Relaxed structures: amorphous Sb24Ge11Te40S25

A learned potential made each cell by melting and quenching, and DFT then relaxed it at 0 K.

A cell of the glass, with its volume free (11 Ge, 25 S, 24 Sb and 40 Te atoms), relaxed in r2SCAN+rVV10:
100
Lattice="14.8219 0 0 0 14.8219 0 0 0 14.8219" pbc="T T T"
Te 1.872 7.237 0.098
S 1.826 3.968 0.41
Ge 12.084 7.694 0.415
Te 5.763 14.059 0.36
Sb 9.829 3.563 0.688
Sb 14.2 10.296 0.775
Te 9.619 6.957 0.923
Te 13.833 1.722 1.188
S 7.465 3.942 1.245
Sb 14.422 4.441 1.538
Te 6.247 8.582 1.569
Te 9.777 0.83 1.831
Te 3.983 10.304 1.793
Te 13.879 7.84 2.257
Ge 2.619 3.596 2.441
S 3.191 1.447 2.482
S 4.312 5.061 2.584
S 9.953 10.618 2.808
Te 11.043 4.675 2.952
Sb 7.698 11.577 2.973
Sb 0.551 14.18 3.282
Sb 11.961 1.814 3.381
Te 1.368 11.407 3.389
S 0.872 4.216 3.702
Ge 5.741 8.191 4.109
Te 6.959 2.571 4.313
Te 12.682 13.828 4.328
S 5.003 13.831 4.403
Ge 5.346 4.629 4.518
S 10.578 7.753 4.568
S 6.814 6.309 4.733
Te 3.224 8.213 4.794
Sb 3.893 1.166 4.89
Te 13.169 10.791 4.945
Te 8.808 13.431 4.888
Sb 10.334 10.168 5.21
Te 6.907 10.207 5.307
Sb 3.314 10.99 5.464
Te 1.375 0.161 5.802
Te 12.9 4.771 5.918
Te 14.309 8.393 6.021
Ge 12.032 7.202 6.122
Te 10.392 1.368 6.406
Te 3.563 4.364 6.403
Sb 6.445 13.736 6.434
Te 6.616 1.722 6.933
S 9.145 4.826 7.013
Ge 12.68 14.8 7.031
Ge 11.037 3.661 7.471
S 1.891 10.471 7.458
S 7.604 7.941 7.707
S 11.444 12.832 7.799
Sb 0.615 5.827 7.918
S 11.211 7.81 8.125
Ge 9.31 6.624 8.319
S 3.634 13.771 8.279
Sb 14.434 3.051 8.425
Sb 13.383 11.326 8.394
Sb 5.163 5.572 8.451
Ge 2.022 12.314 8.693
S 0.02 13.313 8.74
S 5.364 10.229 9.233
Te 8.342 14.71 9.454
Te 2.82 6.58 9.626
Ge 7.114 8.938 9.656
Te 12.147 3.958 9.83
Te 14.276 7.483 9.905
Te 1.458 1.848 10.18
Te 5.484 3.592 10.428
S 8.929 9.987 10.408
Sb 10.44 12.871 10.352
Sb 4.654 13.006 10.519
Te 9.137 5.827 10.746
S 2.519 11.75 10.81
Te 12.132 0.271 10.92
S 6.173 7.584 11.158
Te 12.807 10.968 11.185
Sb 4.251 9.185 11.372
S 4.01 0.341 11.627
Sb 10.375 8.272 11.608
Te 14.584 5.693 11.988
Sb 14.273 13.616 12.054
Sb 7.284 14.548 12.138
Sb 3.407 4.327 12.187
Te 8.639 2.182 12.61
Te 0.311 1.659 12.685
S 5.464 10.978 12.834
Te 9.427 12.986 13.324
Te 12.201 5.783 13.398
Te 1.022 9.436 13.436
Te 4.272 6.772 13.62
Sb 6.848 4.202 13.686
Te 8.677 8.754 13.808
Sb 11.124 0.375 13.925
S 4.737 3.018 13.938
Sb 3.333 0.321 14.005
S 2.378 12.825 14.181
S 12.015 9.801 14.513
Ge 4.389 11.92 14.598
Te 13.111 13.235 14.655

A cell of the glass, with its volume free (11 Ge, 25 S, 24 Sb and 40 Te atoms), relaxed in r2SCAN+rVV10:
100
Lattice="14.7358 0 0 0 14.7358 0 0 0 14.7358" pbc="T T T"
Sb 13.836 4.853 0.504
S 10.499 6.778 0.472
Te 13.25 10.123 0.627
S 6.779 6.37 0.674
Sb 5.506 0.102 1.154
Sb 7.318 11.694 1.247
Ge 1.002 10.199 1.547
Ge 10.109 1.428 1.618
Te 5.581 9.504 1.968
S 0.834 4.337 2.233
Ge 7.903 7.914 2.184
Te 5.087 2.689 2.341
Te 9.166 3.98 2.384
S 1.641 8.289 2.486
Te 9.712 10.86 2.473
Te 12.338 13.6 2.488
Te 14.241 0.83 2.711
S 1.422 12.004 2.718
S 4.718 13.377 2.949
Te 12.095 2.717 3.028
S 4.18 6.286 2.958
Te 8.245 0.028 3.209
Te 12.656 6.771 3.338
Sb 7.204 2.374 4.215
Ge 3.686 0.191 4.337
Sb 3.101 4.455 4.256
S 7.656 6.818 4.306
Sb 14.105 4.526 4.393
Sb 0.047 8.342 4.362
Ge 5.537 6.527 4.683
Ge 2.061 11.063 4.791
Sb 9.725 11.769 5.164
Te 11.575 13.922 5.167
S 11.584 10.195 5.281
Ge 10.5 8.162 5.554
Te 5.473 10.91 5.694
S 14.478 11.494 5.653
S 2.601 13.227 5.712
S 5.046 4.652 5.842
Te 1.346 6.318 5.89
Sb 0.177 14.04 5.929
Te 5.925 0.117 6.085
Te 1.239 2.312 6.193
Te 4.561 8.417 6.348
Te 9.975 4.694 6.572
Te 12.625 4.772 7.318
Te 12.554 7.649 7.405
Te 12.808 1.639 7.53
Te 8.723 9.502 7.552
Ge 0.025 11.357 7.884
Te 10.035 1.315 8.045
S 1.732 9.943 8.183
Sb 6.502 7.72 8.434
Sb 3.737 11.6 8.433
Te 9.75 13.309 8.436
S 0.33 13.492 8.4
Ge 5.157 0.652 8.531
Sb 1.868 2.809 8.904
S 12.834 10.787 8.86
S 2.985 0.56 9.079
Te 9.152 5.533 9.116
Te 4.066 5.863 9.141
Te 6.556 2.774 9.226
Sb 10.436 8.081 9.347
S 5.805 13.543 9.659
Te 5.335 9.777 10.034
Sb 12.178 12.883 10.047
Te 14.059 2.083 10.094
S 0.897 5.957 10.774
Sb 2.744 7.62 10.899
Te 10.496 2.276 11.147
Te 2.671 11.844 11.152
Sb 7.89 1.175 11.419
S 10.917 11.326 11.516
Sb 5.354 4.498 11.574
Te 12.033 6.022 11.647
S 14.41 9.173 11.599
S 3.417 2.963 11.686
Te 8.21 7.294 11.805
Sb 4.264 14.085 11.784
Ge 14.335 7.001 12.25
Sb 7.586 12.046 12.216
Te 14.726 12.929 12.205
Sb 10.668 8.019 13.151
Te 3.785 6.422 13.339
Ge 0.061 10.53 13.334
S 5.44 12.447 13.303
Te 0.035 2.759 13.469
Te 6.796 2.591 13.59
Te 11.095 2.841 13.837
Te 8.854 14.055 13.84
Te 12.775 14.26 13.817
Sb 10.995 12.14 13.859
Sb 6.015 8.201 13.955
S 8.166 10.388 13.993
Sb 2.772 2.972 14.082
S 0.323 6.84 14.343
S 2.081 10.286 14.304
Sb 9.014 4.864 14.352
Te 2.859 0.177 14.614

A cell of the glass, with its volume free (11 Ge, 25 S, 24 Sb and 40 Te atoms), relaxed in r2SCAN+rVV10:
100
Lattice="14.8851 0 0 0 14.8851 0 0 0 14.8851" pbc="T T T"
Ge 1.443 12.131 0.282
S 6.131 12.624 0.287
Te 9.803 10.232 0.743
S 0.067 13.784 0.805
Sb 5.178 10.459 1.173
Sb 3.827 0.727 1.316
Sb 2.585 4.956 1.359
S 8.905 1.173 1.685
Sb 9.139 4.463 2.05
Te 3.611 7.585 2.348
Te 2.809 11.467 2.383
Te 10.034 7.18 2.532
Te 14.473 8.932 2.615
Te 4.506 3.209 2.729
Te 6.342 7.142 2.703
Te 11.723 3.541 2.782
Sb 12.909 6.548 2.947
Ge 10.538 1.213 3.143
Te 12.445 14.386 3.091
Te 0.63 4.451 3.446
Te 5.607 13.891 3.519
Te 1.353 0.632 3.802
Sb 7.661 9.98 3.909
S 14.846 12.166 4.024
S 8.208 3.988 4.351
Te 11.318 11.304 4.574
Te 8.012 12.874 4.782
Sb 5.856 5.538 5.141
Sb 13.847 10.136 5.114
S 9.764 1.029 5.237
S 5.613 9.772 5.194
Sb 1.101 6.591 5.277
Sb 3.108 2.28 5.386
Ge 0.995 13.536 5.439
Te 5.64 0.972 5.478
Sb 9.814 5.346 5.671
Te 13.124 6.766 5.802
Te 9.753 9.298 5.822
Te 13.452 2.352 5.949
Sb 11.779 14.632 5.866
S 4.027 7.066 6.206
S 2.986 12.896 6.173
Sb 5.86 11.716 6.703
Te 7.718 6.837 6.834
S 1.29 4.986 7.166
S 14.503 13.719 7.242
Ge 9.186 12.014 7.455
Ge 0.012 1.036 7.657
Te 5.185 3.689 7.746
Ge 3.395 5.543 7.686
Te 1.452 9.7 7.656
S 2.182 1.271 7.768
Te 10.045 3.719 8.031
S 7.428 10.774 8.339
Sb 12.837 4.052 8.398
Sb 2.824 13.322 8.612
S 5.03 14.421 8.6
Te 3.836 10.515 8.828
Te 8.297 14.298 8.758
Te 10.856 0.528 9.076
S 11.019 11.423 9.06
Te 10.193 7.493 9.37
S 3.278 6.529 9.718
Te 13.683 1.679 9.886
Sb 14.537 9.81 9.939
S 6.367 7.394 10.468
S 14.407 7.433 10.52
Ge 11.231 13.269 10.542
Sb 5.197 5.233 10.636
Sb 9.579 10.025 10.712
Sb 5.631 0.174 10.945
Te 3.254 1.76 10.99
Te 0.964 4.237 11.129
Ge 8.41 6.767 11.11
Te 12.043 5.136 11.321
S 5.572 12.562 11.37
Te 1.837 10.39 11.608
S 8.046 4.665 11.745
Te 8.866 13.121 11.684
Te 13.54 13.251 11.712
Sb 10.052 3.202 11.833
Sb 1.385 6.855 12.104
S 11.615 10.033 12.117
S 8.583 8.139 12.909
Sb 13.86 3.746 13.105
Ge 3.797 2.803 13.31
Ge 4.825 12.217 13.42
Te 4.279 5.378 13.474
Te 2.7 13.657 13.52
S 4.438 10.025 13.739
Sb 10.901 8.382 13.792
Te 0.306 10.081 13.946
Te 5.817 1.413 14.241
S 10.557 3.326 14.205
Ge 10.051 0.994 14.449
Te 14.615 6.136 14.417
Te 9.666 12.764 14.426
Sb 12.76 13.092 14.534
S 12.329 0.617 14.832
Te 1.704 2.204 14.821

A cell of the glass, with its volume free (11 Ge, 25 S, 24 Sb and 40 Te atoms), relaxed in r2SCAN+rVV10:
100
Lattice="14.7678 0 0 0 14.7678 0 0 0 14.7678" pbc="T T T"
Te 11.861 8.126 0.074
Sb 5.189 5.841 0.403
S 9.042 3.663 0.468
S 13.042 11.988 0.451
Sb 4.165 1.963 1.099
Te 12.823 2.194 1.432
Sb 12.674 5.167 1.387
S 3.513 4.376 1.468
Ge 12.227 10.208 1.617
S 4.535 7.71 1.92
Te 0.426 7.84 1.997
Ge 10.083 4.883 2.081
S 2.045 13.632 2.072
Te 6.742 1.68 2.222
Te 8.466 6.881 2.31
Te 5.739 12.349 2.396
Sb 2.966 11.383 2.536
S 9.98 14.545 2.493
Te 9.922 10.6 2.752
Te 14.386 10.209 3.186
Ge 11.148 1.472 3.338
Sb 2.814 6.655 3.319
Te 0.335 3.044 4.148
Sb 11.252 13.152 4.184
Ge 2.114 14.29 4.196
Te 6.352 9.501 4.278
Te 2.967 1.969 4.443
Te 10.122 3.589 4.369
S 11.806 7.06 4.377
Sb 7.022 4.446 4.537
Te 6.029 0.633 4.664
Sb 9.53 8.207 4.663
S 4.724 5.554 5.01
S 12.193 0.625 5.051
S 3.512 12.865 5.248
S 0.226 13.759 5.232
Te 2.666 8.583 5.364
Te 0.793 5.333 5.534
S 9.32 13.288 5.765
S 6.491 2.592 6.152
Sb 5.285 7.622 6.198
Sb 6.522 11.545 6.275
Te 8.252 6.011 6.531
Ge 12.291 6.861 6.537
Sb 1.546 12.112 6.572
Te 12.582 11.485 6.781
S 14.191 7.935 7.046
S 12.313 4.781 7.424
Ge 10.143 12.027 7.426
Te 8.468 10.017 7.591
S 10.843 7.941 7.814
Ge 14.517 4.607 7.877
Te 4.265 10.622 7.876
Te 0.115 2.017 8.039
Sb 2.975 2.126 8.151
S 1.999 13.834 8.318
S 3.144 4.548 8.592
Sb 5.661 4.871 8.565
Te 6.047 14.41 8.61
Sb 12.901 9.209 8.734
Te 11.534 1.893 9.024
Ge 3.928 12.948 9.031
Te 2.178 7.705 9.246
S 9.902 13.092 9.382
Sb 12.18 14.019 9.591
Sb 8.478 2.201 9.738
Te 5.476 7.359 10.102
Te 0.905 9.925 10.204
Sb 0.657 5.548 10.312
S 6.199 3.433 10.423
Te 8.222 7.543 10.507
S 3.033 1.447 10.666
Te 12.981 6.908 10.897
Te 7.176 11.481 10.886
Sb 0.605 0.621 11.146
Te 10.122 4.1 11.132
S 3.61 12.622 11.19
Ge 4.638 10.496 11.291
Te 11.967 10.652 11.529
Sb 6.352 14.234 11.488
S 8.519 0.639 11.631
S 14.454 2.791 11.844
Sb 3.371 3.598 12.022
Te 12.312 14.598 12.398
Te 8.542 5.866 12.661
Sb 13.947 8.883 12.723
Te 3.493 6.92 13.034
Sb 8.641 10.134 12.974
Te 5.583 2.668 13.512
Ge 11.637 12.342 13.507
Te 1.596 0.119 13.743
Ge 4.82 11.001 13.728
S 12.276 4.759 13.764
Sb 10.899 2.699 13.892
Sb 1.094 2.935 13.889
Te 1.04 6.386 14.07
Te 9.168 12.615 14.234
Te 2.396 10.631 14.633
Te 6.573 9.278 14.671
Te 5.497 13.433 14.652

A cell of the glass, with its volume free (11 Ge, 25 S, 24 Sb and 40 Te atoms), relaxed in r2SCAN+rVV10:
100
Lattice="14.7025 0 0 0 14.7025 0 0 0 14.7025" pbc="T T T"
S 8.415 8.883 0.266
S 5.607 6.855 0.494
Te 11.973 8.228 0.895
Sb 5.143 1.048 1.049
Te 13.223 4.234 0.977
Te 13.852 0.251 1.204
S 2.471 8.678 1.225
Sb 8.915 14.159 1.246
Ge 9.198 10.659 1.338
S 7.567 12.105 1.787
Ge 12.325 12.922 1.755
Te 11.045 5.642 2.144
Ge 4.409 7.929 2.065
Te 3.794 3.28 2.185
Te 2.854 12.801 2.175
S 13.708 11.182 2.349
Te 10.345 2.777 2.75
S 5.615 9.636 2.713
Sb 7.623 3.423 3.005
S 10.71 13.778 3.104
Sb -0.001 8.343 3.209
S 10.227 10.066 3.205
Te 6.965 0.59 3.296
Ge 1.618 0.266 3.408
Te 8.107 6.808 3.542
Ge 0.85 11.784 3.515
S 0.811 6.073 3.788
S 4.215 6.65 3.877
S 1.504 9.846 4.491
Sb 9.217 11.739 4.722
Sb 5.961 8.241 4.881
S 0.455 13.466 4.871
Te 3.724 0.737 5.234
Sb 12.475 5.281 5.202
Te 12.608 8.336 5.186
Te 11.642 2.207 5.634
S 7.806 3.477 5.571
S 5.913 12.389 5.572
S 3.081 4.094 5.822
Ge 8.181 5.691 5.856
Sb 1.915 6.278 5.978
S 8.244 9.76 6.043
Te 11.681 11.816 6.091
Sb 1.386 2.381 6.379
Sb 3.694 12.865 6.502
Te 8.376 0.059 6.64
S 6.56 6.501 7.05
Ge 6.722 10.97 7.136
Ge 9.399 2.528 7.162
Te 10.464 5.839 7.169
Te 14.476 4.926 7.378
S 5.756 2.373 7.726
Sb 14.028 8.489 7.694
Te 0.22 11.161 7.785
S 4.995 9.947 8.039
Te 12.426 2.097 8.4
Sb 10.796 13.079 8.439
Te 13.498 14.192 8.37
S 2.024 1.947 8.691
Te 11.275 8.809 8.734
Sb 3.958 3.55 8.945
S 7.699 11.823 8.934
Sb 6.769 0.537 8.974
Te 4.355 13.732 9.136
Sb 7.904 5.246 9.619
Ge 5.64 11.195 10.018
Te 2.048 7.774 10.183
Te 1.96 11.215 10.155
Te 8.506 7.971 10.329
Te 11.436 10.963 10.383
Te 1.244 5.105 10.528
Sb 0.56 14.479 10.836
Sb 14.519 9.356 11.125
S 10.518 14.437 11.142
Te 10.137 4.272 11.178
Te 4.882 2.548 11.407
Te 5.724 5.31 11.508
Te 13.723 2.113 11.837
Te 6.135 8.463 11.751
Te 12.934 6.691 11.881
Sb 8.821 1.316 11.993
S 14.048 12.897 12.198
Te 8.122 11.694 12.404
Te 3.46 11.592 12.928
Sb 10.583 7.982 13.038
Sb 12.026 0.105 13.142
Te 6.921 14.045 13.188
Te 2.506 0.465 13.317
Te 1.692 4.751 13.286
Sb 2.859 8.878 13.466
S 0.458 9.47 13.512
Te 9.631 5.362 13.653
S 10.251 1.7 13.985
Ge 6.584 10.062 13.973
Ge 0.568 2.319 14.085
Sb 1.038 12.926 14.322
Te 10.871 11.993 14.432
Sb 4.722 4.644 14.502
Sb 14.177 6.648 14.475
Te 7.039 2.863 14.574

A cell of the glass, with its volume free (11 Ge, 25 S, 24 Sb and 40 Te atoms), relaxed in r2SCAN+rVV10:
100
Lattice="14.8325 0 0 0 14.8325 0 0 0 14.8325" pbc="T T T"
S 1.358 12.346 0.228
Ge 3.049 13.696 0.249
S 9.826 8.668 0.297
Te 12.432 11.13 0.503
Te 8.468 12.083 0.659
Sb 0.555 2.865 0.768
S 4.744 12.401 0.932
S 13.584 7.649 1.088
Te 9.695 2.826 1.293
S 3.196 4.707 1.319
Te 3.974 8.664 1.35
Ge 7.673 1.225 1.645
Ge 13.016 5.553 1.67
Te 14.086 0.541 1.895
Te 3.277 0.921 1.939
Te 6.722 6.102 1.96
Sb 11.482 8.529 2.089
Sb 2.125 6.652 2.362
S 11.056 5.994 2.617
Te 8.315 13.815 2.882
S 6.431 2.473 3.042
Te 14.754 4.297 3.186
Sb 8.252 4.16 3.422
Sb 11.296 0.529 3.496
Te 12.128 12.587 3.921
Sb 1.33 0.465 3.974
S 1.19 12.822 3.983
Ge 5.591 6.642 4.25
S 3.364 6.181 4.516
S 4.867 12.414 4.592
Te 8.746 8.361 4.67
Te 6.019 9.118 4.925
Te 2.675 9.453 4.92
Sb 5.521 14.728 4.947
S 12.988 1.27 5.133
Te 3.336 3.329 5.276
Ge 2.8 12.014 5.301
Te 9.279 1.539 5.402
Sb 11.975 9.653 5.787
S 11.782 4.528 5.973
Te 6.499 5.118 6.168
Sb 13.514 13.259 6.273
Te 0.408 6.371 6.423
Te 3.329 0.732 6.54
Te 9.773 11.358 6.477
Sb 9 6.493 6.802
S 13.799 10.832 6.883
Sb 11.523 2.242 7.005
Ge 1.614 4.133 7.121
Te 7.433 14.056 7.208
S 0.195 2.456 7.539
Ge 12.925 5.725 7.472
S 2.488 12.232 7.482
Sb 1.822 9.752 7.635
Sb 6.837 2.046 7.998
Te 11.198 13.356 8.017
Te 11.681 7.951 8.072
Te 6.197 11.806 8.417
Te 4.02 8.309 8.577
Te 7.54 8.027 8.705
Te 9.212 3.126 8.97
S 2.502 4.353 9.143
Sb 8.678 10.598 9.187
S 12.889 4.571 9.389
Te 12.968 0.481 9.833
S 2.175 0.775 9.944
Sb 0.718 2.738 9.985
S 5.775 5.172 10.241
Te 5.62 1.089 10.283
Te 14.802 8.16 10.273
Te 12.168 11.076 10.826
Sb 2.638 7.361 10.894
Sb 8.166 5.586 10.98
S 0.93 12.592 11.113
Te 8.923 14.283 11.12
Sb 13.63 5.853 11.434
Sb 10.772 1.527 11.467
Ge 5.62 3.368 11.542
Ge 13.604 13.25 11.533
Te 11.093 7.014 11.804
Ge 1.693 14.553 11.836
Te 6.036 12.521 12.041
Te 3.377 9.769 12.137
Te 7.961 10.571 12.435
Te 3.346 3.402 12.81
S 7.736 7.259 12.844
Te 7.823 3.447 12.947
Sb 10.282 12.578 12.929
Te 13.45 9.907 13.045
S 3.619 14.497 13.017
S 0.236 0.843 13.074
S 1.535 6.74 13.877
Te 11.353 0.342 14.083
Sb 3.88 5.899 14.112
Sb 9.583 6.411 14.209
Sb 13.951 13.621 14.28
Sb 1.805 9.215 14.391
Te 12.926 3.926 14.485
Ge 6.371 13.268 14.509
S 6.524 0.701 14.611
